Relaxed structures from a DFT study of a C dangling bond (backed by three C, a C on a Si site of the top layer) near the interface of SiO2 on the polar faces of 4H-SiC (model 4)

They can include metastable forms and reference structures, such as a clean host or a free molecule. Learned potentials proposed many of the starting structures, and made any amorphous part.

A reaction's end (C92H9O62Si118, charge -1), relaxed in HSE06:
281
Lattice="11.0972 0 0 -0.4268 11.089 0 -0.2095 -0.4619 25.8273" pbc="T T T"
C 10.213 9.209 0.561
C 1.643 0.389 0.725
C 9.735 1.12 0.728
C 6.708 1.915 0.696
C 0.76 3.327 0.721
C 8.882 4.119 0.658
C 7.173 9.958 0.681
C 3.767 2.571 0.841
C 5.92 4.711 0.815
C 2.943 5.53 0.789
C -0.043 6.278 0.772
C 8.044 7.028 0.803
C 5.068 7.733 0.838
C 2.184 8.56 0.77
C 4.179 10.661 0.756
Si 6.315 0.147 1.268
Si 8.447 2.369 1.309
Si 1.68 6.787 1.32
Si 9.768 7.517 1.322
Si 0.803 9.741 1.323
Si 8.917 10.454 1.265
Si 3.347 0.838 1.391
Si 0.348 1.605 1.357
Si 2.477 3.814 1.369
Si 10.592 4.567 1.353
Si 7.624 5.301 1.388
Si 4.643 6.001 1.375
Si 6.769 8.236 1.395
Si 5.443 3.054 1.53
Si 3.84 8.967 1.53
C 6.349 0.125 3.199
C 0.362 1.596 3.24
C 8.469 2.347 3.216
C 10.601 4.555 3.241
C 1.662 6.788 3.227
C 9.764 7.521 3.223
C 0.793 9.722 3.22
C 8.91 10.457 3.184
C 3.353 0.843 3.273
C 2.488 3.81 3.261
C 7.623 5.291 3.27
C 4.655 6.013 3.27
C 6.775 8.254 3.272
C 5.476 3.057 3.358
C 3.808 8.983 3.358
Si 9.748 1.101 3.845
Si 1.64 0.359 3.874
Si 6.779 1.83 3.893
Si 3.757 2.57 3.918
Si 0.781 3.322 3.877
Si 8.902 4.059 3.881
Si 5.924 4.795 3.92
Si 2.931 5.539 3.872
Si -0.054 6.289 3.855
Si 8.061 7.022 3.88
Si 5.085 7.739 3.921
Si 2.074 8.496 3.892
Si 10.182 9.236 3.856
Si 7.202 9.983 3.854
Si 4.228 10.724 3.903
C 9.749 1.101 5.737
C -0.06 6.281 5.741
C 10.18 9.24 5.741
C 7.199 9.982 5.745
C 1.643 0.362 5.754
C 6.778 1.834 5.774
C 3.773 2.574 5.782
C 0.783 3.318 5.754
C 8.903 4.053 5.761
C 5.924 4.796 5.786
C 2.928 5.539 5.751
C 8.054 7.017 5.76
C 5.073 7.751 5.785
C 2.069 8.5 5.765
C 4.222 10.722 5.776
Si 8.054 0.606 6.407
Si 5.067 1.35 6.419
Si 2.064 2.092 6.399
Si 10.178 2.82 6.399
Si 7.203 3.56 6.415
Si 4.208 4.303 6.395
Si 1.218 5.044 6.378
Si 9.332 5.78 6.388
Si 6.347 6.521 6.411
Si 3.356 7.264 6.394
Si 0.361 8.006 6.388
Si 8.474 8.747 6.386
Si 5.499 9.484 6.409
Si 2.506 10.227 6.396
Si 10.603 10.964 6.383
C -0.066 -0.118 8.266
C 8.051 0.607 8.294
C 5.068 1.346 8.303
C 2.07 2.102 8.274
C 10.178 2.818 8.292
C 7.203 3.56 8.303
C 4.212 4.297 8.265
C 1.219 5.042 8.255
C 9.325 5.778 8.272
C 6.334 6.521 8.284
C 3.355 7.263 8.27
C 0.359 8.007 8.273
C 8.469 8.746 8.272
C 5.496 9.484 8.298
C 2.507 10.229 8.278
Si 1.649 0.382 8.89
Si 9.749 1.094 8.938
Si 6.771 1.836 8.944
Si 3.781 2.58 8.911
Si 0.788 3.328 8.917
Si 8.911 4.056 8.934
Si 5.909 4.791 8.911
Si 2.934 5.524 8.879
Si -0.06 6.266 8.883
Si 8.037 7.013 8.889
Si 5.057 7.759 8.918
Si 2.079 8.499 8.889
Si 10.175 9.252 8.89
Si 7.202 9.979 8.937
Si 4.213 10.712 8.941
C 1.65 0.394 10.746
C 2.939 5.513 10.732
C -0.055 6.265 10.748
C 9.739 1.09 10.839
C 6.772 1.836 10.827
C 3.785 2.573 10.774
C 0.783 3.335 10.799
C 8.916 4.062 10.831
C 5.902 4.788 10.781
C 8.031 7.011 10.752
C 5.052 7.764 10.806
C 2.078 8.494 10.759
C 10.179 9.256 10.76
C 7.205 9.979 10.834
C 4.212 10.704 10.833
Si 1.668 6.743 11.343
Si 9.758 7.51 11.313
Si 0.807 9.758 11.344
Si 3.356 0.872 11.45
Si 0.362 1.605 11.404
Si 2.514 3.789 11.427
Si 7.601 5.282 11.409
Si 4.62 6.023 11.388
Si 6.769 8.252 11.424
Si 6.344 0.12 11.478
Si 8.47 2.343 11.486
Si 5.468 3.059 11.459
Si 10.625 4.576 11.491
Si 3.756 8.979 11.475
Si 8.909 10.445 11.512
C 9.75 7.509 13.126
C 1.704 6.684 13.18
C 0.848 9.801 13.178
C 0.349 1.611 13.26
C 2.659 3.639 13.34
C 7.565 5.271 13.288
C 4.6 6.022 13.26
C 6.776 8.247 13.313
C 6.338 0.125 13.382
C 3.401 1.058 13.378
C 8.451 2.36 13.403
C 5.275 3.001 13.383
C 3.728 8.974 13.435
C 10.656 4.605 13.486
C 8.919 10.412 13.53
C 3.776 2.569 13.706
Si 8.098 7.013 13.8
Si 1.675 0.421 13.864
Si 5.805 4.753 13.892
Si 2.934 5.434 13.872
Si 0.006 6.475 13.909
Si 5.081 7.706 13.912
Si 1.901 8.421 13.898
Si 10.355 9.105 13.916
Si 9.772 1.112 13.983
Si 6.707 1.877 14.01
Si 0.881 3.282 13.959
Si 8.866 4.114 14.006
Si 4.166 10.762 13.968
Si 7.131 9.945 14.056
C 0.383 8.011 15.121
O 8.442 6.989 15.411
O 1.413 0.396 15.501
O 5.666 4.921 15.521
O 2.824 5.469 15.509
O 5.366 7.521 15.531
O 10.013 1.218 15.619
O 6.933 1.918 15.643
O 0.85 3.007 15.602
O 8.621 4.365 15.635
O 4.243 10.596 15.604
O 6.777 9.876 15.694
Si 0.432 1.526 16.149
H 3.515 2.031 16.139
H 0.393 8.071 16.202
Si 8.462 5.761 16.468
Si 5.617 6.227 16.486
Si 5.448 10.205 16.603
H 3.386 1.607 16.744
Si 2.916 5.517 17.11
Si 6.73 1.847 17.233
O 7.054 6.05 17.278
O 9.786 5.768 17.389
O 1.458 6.117 17.538
O 4.32 6.292 17.464
O 6.193 0.374 17.561
O 5.617 2.935 17.636
O 0.525 1.451 17.743
O 4.894 9.193 17.773
O 3.217 4.152 17.928
O 8.031 1.959 18.218
Si -0.016 6.227 18.215
O -0.344 7.78 18.57
Si 4.494 3.464 18.654
Si 0.238 0.89 19.215
O 10.502 10.395 19.157
Si 4.58 9.63 19.309
O 3.924 -0.265 19.46
O 3.794 2.291 19.471
O 0.05 5.264 19.54
Si -0.02 8.962 19.618
O 5.375 4.349 19.716
O 10.121 1.781 19.829
Si 8.5 1.955 19.777
O 1.579 9.013 19.77
O 5.941 10.025 20.032
O 1.599 0.974 20.092
Si 3.216 0.99 20.174
O 2.259 6.476 20.243
O 4.026 8.379 20.191
O 7.908 3.367 20.363
Si 2.531 8.029 20.625
Si 1.082 5.469 20.747
O 7.97 0.759 20.755
Si 6.443 3.896 20.853
O 8.232 9.264 20.95
O 10.564 8.502 21.086
Si 7.059 10.35 21.102
O 1.79 4.165 21.401
O 5.815 2.609 21.599
O 3.648 1.105 21.747
O 8.585 6.754 21.749
Si 9.152 8.267 21.806
O 6.57 5.136 21.881
O 0.388 6.19 22.02
O 2.147 8.212 22.206
Si 4.573 2.181 22.511
O 6.548 10.07 22.621
Si 7.497 6.106 22.762
O 3.784 3.531 22.93
Si 2.431 4.373 22.892
Si 1.38 7.027 23.018
O 2.591 5.949 23.303
O 6.636 7.377 23.383
O 9.194 8.577 23.41
Si 6.243 8.942 23.747
O 5.196 1.572 23.887
O 8.236 5.177 23.908
O 4.638 9.029 23.971
O 0.979 1.423 24.129
O 7.652 2.553 24.069
O 10.119 3.259 24.11
O 1.478 3.905 24.082
O -0.012 10.057 24.09
O 2.969 -0.347 24.164
O 0.33 7.469 24.169
Si 10.378 8.68 24.522
Si 8.651 3.734 24.596
Si 1.473 0.002 24.701
Si 0.469 2.842 24.704
Si 6.266 2.285 24.874
Si 3.463 9.622 24.898
O 7.031 9.449 25.069
O 5.744 3.84 25.241
O 2.448 8.332 25.226
H 9.534 0.671 25.457
H 2.765 5.077 25.526
H -0.254 5.804 25.505
H 7.795 6.559 25.541
H 3.626 2.118 25.576
H 4.799 7.28 25.574
